Relaxed surfaces of Ge2Al2O7 (P2/m)

Miller indices refer to the conventional cell with roughly a = 9.9 Å, b = 2.9 Å, c = 14.7 Å, beta = 94.4°. A slab's termination, or an adsorbate's site, needn't be the most stable one. Unless it was free, the lattice is the bulk crystal's, which may come from another functional.

A (100) slab (16 Al, 16 Ge and 56 O atoms), relaxed in r2SCAN with the first 54 atoms held:
88
Lattice="2.8874 0 0 0 14.7401 0 0 0 34.3267" pbc="T T F"
O 0 6.802 11.213
Al 0 3.798 11.344
O 0 14.491 11.334
Al 1.444 10.242 11.88
Al 0 12.863 12.233
O 1.444 8.573 12.711
O 1.444 1.535 12.807
O 0 10.984 12.983
O 0 3.824 13.131
Ge 0 7.404 13.057
O 1.444 13.273 13.307
O 1.444 6.235 13.404
Al 0 1.945 13.882
Al 1.444 4.566 14.235
O 0 0.317 14.781
Al 0 11.01 14.771
O 0 8.006 14.902
O 1.444 2.679 14.983
Ge 1.444 13.885 15.034
O 0 4.945 15.319
O 1.444 10.218 15.336
O 0 12.659 15.422
Ge 1.444 8.422 16.041
Al 1.444 2.656 16.763
O 1.444 6.685 16.768
O 1.444 14.376 16.904
Ge 0 5.514 17.056
O 0 8.899 17.158
O 0 1.863 17.338
O 1.444 4.299 17.423
Ge 0 0.068 18.029
O 1.444 10.577 18.636
O 0 13.014 18.721
O 0 5.977 18.901
Ge 0 9.363 19.002
O 1.444 0.501 19.155
O 1.444 8.191 19.29
Al 1.444 12.22 19.295
Ge 1.444 6.454 20.018
O 0 2.217 20.637
O 1.444 4.658 20.723
O 0 9.931 20.74
Ge 1.444 0.991 21.024
O 1.444 12.198 21.076
O 0 6.87 21.157
Al 0 3.866 21.288
O 0 14.559 21.278
Al 1.444 10.31 21.823
Al 0 12.931 22.177
O 1.444 8.641 22.654
O 1.444 1.603 22.751
O 0 11.052 22.927
Ge 0 7.472 23.001
O 0 3.892 23.075
O 1.444 14.634 6.926
Ge 0 14.706 8.032
O 1.444 10.533 8.607
O 0 12.941 8.705
O 0 5.931 8.946
O 1.444 8.184 9.024
Ge 0 9.308 9.125
O 1.444 0.502 9.211
Al 1.444 12.178 9.318
Ge 1.444 6.25 9.977
O 0 2.147 10.707
O 1.444 4.534 10.775
O 0 9.848 10.797
Ge 1.444 0.946 11.076
O 1.444 12.101 11.095
O 1.444 13.359 23.225
O 1.444 6.272 23.287
Al 0 2.093 23.863
Al 1.444 4.644 24.139
Al 0 11.057 24.729
O 0 0.387 24.826
O 0 8.002 24.848
O 1.444 2.775 24.926
Ge 1.444 13.949 24.878
O 0 5.056 25.207
O 1.444 10.351 25.277
O 0 12.792 25.406
Ge 1.444 8.529 26.11
Al 1.444 2.618 26.807
Ge 0 5.52 26.9
O 1.444 6.703 26.963
O 0 8.963 27.088
O 0 1.907 27.257
O 1.444 4.376 27.423

A (10-1) slab (16 Al, 16 Ge and 56 O atoms), relaxed in r2SCAN:
88
Lattice="2.8874 0 0 0 17.7243 0 0 0 33.6305" pbc="T T F"
O 0 15.627 6.823
Ge 1.444 16.412 7.576
O 0 0.028 7.939
O 0 4.32 8.406
Al 0 1.235 9.227
O 1.444 2.163 9.232
O 1.444 15.856 9.314
Ge 1.444 4.123 9.457
O 1.444 6.14 9.816
Al 0 16.082 10.464
Ge 0 7.048 10.562
O 0 0.208 10.736
O 0 3.932 10.807
O 1.444 8.316 10.776
O 1.444 12.588 11.543
O 1.444 15.913 11.686
Al 1.444 0.358 12.139
O 0 10.282 12.149
O 0 6.56 12.239
O 1.444 2.166 12.27
Al 1.444 9.355 12.284
Ge 0 3.373 12.606
Ge 0 12.202 12.584
O 1.444 4.489 13.065
O 0 0.004 13.181
Al 1.444 14.951 13.213
O 0 14.039 13.286
Al 1.444 6.314 13.396
O 1.444 8.289 13.727
O 1.444 11.803 13.834
O 0 2.791 14.504
O 1.444 16.052 14.598
O 0 6.312 14.661
Ge 0 17.243 14.976
Al 0 8.313 15.104
O 1.444 0.663 15.336
O 0 10.131 15.269
Ge 1.444 11.283 15.622
Ge 1.444 2.52 15.677
O 0 12.525 16.001
O 1.444 4.383 16.151
Al 0 5.362 16.183
O 1.444 8.005 16.195
O 0 16.615 16.755
O 0 2.266 16.876
O 1.444 10.876 17.435
Al 0 13.52 17.447
O 1.444 14.498 17.48
O 0 6.356 17.629
Ge 1.444 7.598 18.008
Ge 1.444 16.362 17.954
O 1.444 0.494 18.294
O 0 8.75 18.362
Al 0 10.568 18.526
Ge 0 1.639 18.654
O 1.444 2.829 19.033
O 0 12.569 18.969
O 0 16.091 19.127
O 1.444 7.078 19.797
O 1.444 10.592 19.903
Al 1.444 12.568 20.234
O 0 4.842 20.345
O 0 1.153 20.449
Al 1.444 3.93 20.418
O 1.444 14.392 20.566
Ge 0 6.679 21.046
Ge 0 15.509 21.025
Al 1.444 9.526 21.347
O 0 12.321 21.391
O 1.444 16.715 21.361
Al 1.444 0.799 21.491
O 0 8.599 21.481
O 1.444 2.968 21.944
O 1.444 6.293 22.088
O 0 14.949 22.824
O 0 0.949 22.895
O 1.444 10.565 22.854
Ge 0 11.833 23.069
Al 0 2.799 23.166
O 1.444 12.741 23.814
Ge 1.444 14.758 24.173
O 1.444 3.025 24.316
O 1.444 16.718 24.399
Al 0 17.646 24.403
O 0 14.561 25.224
O 0 1.129 25.691
Ge 1.444 2.469 26.054
O 0 3.254 26.807

A (101) slab (16 Al, 16 Ge and 56 O atoms), relaxed in r2SCAN with the first 51 atoms held:
88
Lattice="2.8874 0 0 0 17.8371 0 0 0 31.9873" pbc="T T F"
Al 0 17.083 11.381
Ge 0 8.259 11.497
O 1.444 11.768 11.638
O 1.444 0.469 11.886
Ge 0 3.978 12.027
Al 0 12.991 12.143
O 1.444 7.447 12.389
O 0 9.699 12.623
O 1.444 13.931 12.806
O 1.444 3.175 13.008
O 0 16.233 13.035
O 0 5.392 13.3
Al 1.444 10.618 13.311
Al 1.444 1.443 13.377
O 0 11.85 13.813
Ge 1.444 15.401 13.899
Ge 1.444 6.41 13.961
O 0 1.104 14.296
O 0 7.391 14.675
O 1.444 9.695 14.931
O 0 14.6 14.904
O 1.444 16.851 15.177
Al 0 12.867 15.283
O 1.444 5.312 15.548
Ge 0 0 15.871
Ge 0 8.919 15.871
O 1.444 12.525 16.193
Al 0 4.97 16.458
O 1.444 0.987 16.564
O 0 3.237 16.837
O 1.444 8.142 16.81
O 0 10.447 17.067
O 0 16.733 17.445
Ge 1.444 2.436 17.842
Ge 1.444 11.427 17.78
O 0 5.988 17.928
Al 1.444 7.219 18.43
O 0 12.445 18.441
Al 1.444 16.395 18.364
O 0 1.604 18.706
O 1.444 14.663 18.733
O 1.444 3.906 18.935
O 0 8.138 19.119
O 1.444 10.391 19.352
Al 0 4.846 19.598
Ge 0 13.859 19.714
O 1.444 17.368 19.855
O 1.444 6.069 20.103
Ge 0 9.578 20.244
Al 0 0.754 20.36
O 1.444 13.047 20.606
O 1.444 11.494 6.796
O 1.444 17.735 7.388
Ge 0 12.187 7.662
Al 0 17.284 8.087
O 1.444 13.325 8.294
O 0 5.072 8.709
O 0 15.557 8.656
O 0 11.118 9.211
Ge 1.444 5.766 9.575
Ge 1.444 14.732 9.589
O 0 0.456 9.727
Al 1.444 10.802 10.149
O 0 6.924 10.177
Al 1.444 1.487 10.317
O 1.444 9.084 10.533
O 0 13.867 10.491
O 0 2.586 10.792
O 1.444 16.174 10.762
O 1.444 4.787 11.141
O 0 15.275 20.858
O 1.444 1.709 20.956
O 1.444 8.859 21.213
O 0 4.034 21.338
Al 1.444 16.28 21.552
Al 1.444 7.041 21.691
O 0 11.007 21.676
O 0 17.491 22
Ge 1.444 3.076 22.062
Ge 1.444 12.093 22.124
O 0 6.765 22.492
O 0 2.441 23.132
O 0 12.887 23.069
O 1.444 15.317 23.142
Al 0 0.61 23.626
Ge 0 14.499 24.154
O 1.444 0.293 24.393
O 1.444 14.088 25.182

A (103) slab (24 Al, 24 Ge and 84 O atoms), relaxed in r2SCAN:
132
Lattice="2.8874 0 0 0 33.3655 0 0 0 28.5011" pbc="T T F"
O 1.444 29.006 6.927
O 0 15.513 7.36
O 1.444 1.843 7.585
Al 0 29.018 7.755
O 0 21.641 8.051
Al 1.444 15.509 8.188
O 0 32.947 8.31
Ge 0 1.444 8.563
O 1.444 7.912 8.628
Al 1.444 31.881 8.667
O 1.444 19.393 8.804
O 0 30.61 8.751
Ge 1.444 21.249 9.032
O 0 27.744 9.092
O 0 3.416 9.23
O 1.444 17.063 9.226
Al 0 18.319 9.155
O 0 5.744 9.453
O 1.444 14.219 9.508
Ge 1.444 4.533 9.565
O 1.444 23.263 9.634
Ge 0 7.724 9.687
O 1.444 25.598 9.833
O 1.444 1.195 9.983
O 0 9.758 10.004
Ge 0 24.374 9.963
O 0 12.092 10.203
Ge 1.444 27.548 10.297
Ge 1.444 10.873 10.378
O 0 21.02 10.457
O 1.444 31.825 10.551
Ge 0 14.003 10.695
O 1.444 29.332 10.677
Al 0 30.448 10.709
O 1.444 7.53 11.037
O 0 18.259 11.043
O 0 15.771 11.125
Al 1.444 16.88 11.207
Al 1.444 0.092 11.328
O 1.444 4.418 11.407
O 0 27.163 11.493
Al 0 19.901 11.796
O 0 24.238 11.804
O 1.444 13.627 11.897
O 1.444 10.747 12.176
O 0 0.224 12.325
Al 0 4.611 12.39
O 0 30.59 12.559
O 1.444 20.021 12.783
Al 1.444 24.442 12.782
Al 1.444 7.537 12.858
O 0 6.229 13.098
O 0 8.696 13.093
O 1.444 16.93 13.066
Al 0 27.316 13.347
Ge 0 10.494 13.378
O 0 3.277 13.526
O 1.444 28.463 13.498
O 1.444 26.012 13.552
O 0 12.33 13.725
Ge 1.444 30.296 13.701
Ge 1.444 13.561 13.785
O 0 14.754 13.925
O 1.444 23.077 13.895
O 1.444 32.169 14.116
Ge 0 0 14.251
Ge 0 16.683 14.251
O 1.444 1.196 14.385
O 1.444 10.288 14.606
O 0 18.612 14.576
Ge 1.444 19.805 14.716
Ge 1.444 3.07 14.801
O 0 21.036 14.776
O 1.444 7.354 14.949
O 1.444 4.903 15.003
O 0 30.088 14.975
Ge 0 22.872 15.123
Al 0 6.05 15.154
O 1.444 16.435 15.435
O 0 24.669 15.408
O 0 27.137 15.403
Al 1.444 25.828 15.643
Al 1.444 8.924 15.719
O 1.444 13.345 15.718
O 0 2.775 15.942
Al 0 28.755 16.111
O 0 33.141 16.176
O 1.444 22.618 16.325
O 1.444 19.738 16.605
O 0 9.127 16.697
Al 0 13.465 16.705
O 0 6.203 17.009
O 1.444 28.947 17.094
Al 1.444 33.274 17.173
Al 1.444 16.486 17.295
O 0 17.594 17.376
O 0 15.107 17.458
O 1.444 25.836 17.464
Al 0 2.917 17.793
O 1.444 4.033 17.824
Ge 0 19.362 17.806
O 1.444 1.54 17.95
O 0 12.345 18.044
Ge 1.444 22.492 18.123
Ge 1.444 5.818 18.204
O 0 21.274 18.299
Ge 0 8.991 18.538
O 0 23.608 18.497
O 1.444 32.171 18.518
O 1.444 7.768 18.668
Ge 0 25.641 18.814
O 1.444 10.102 18.867
Ge 1.444 28.833 18.937
O 1.444 19.146 18.993
O 0 27.621 19.048
Al 0 15.046 19.346
O 1.444 16.303 19.275
O 0 29.95 19.271
O 0 5.622 19.409
Ge 1.444 12.116 19.469
O 1.444 13.972 19.697
Al 1.444 1.485 19.834
O 0 2.756 19.75
O 1.444 25.453 19.873
Ge 0 31.921 19.938
O 0 0.418 20.191
Al 1.444 17.856 20.313
O 0 11.724 20.45
Al 0 4.348 20.746
O 1.444 31.523 20.916
O 0 17.853 21.141
O 1.444 4.36 21.574
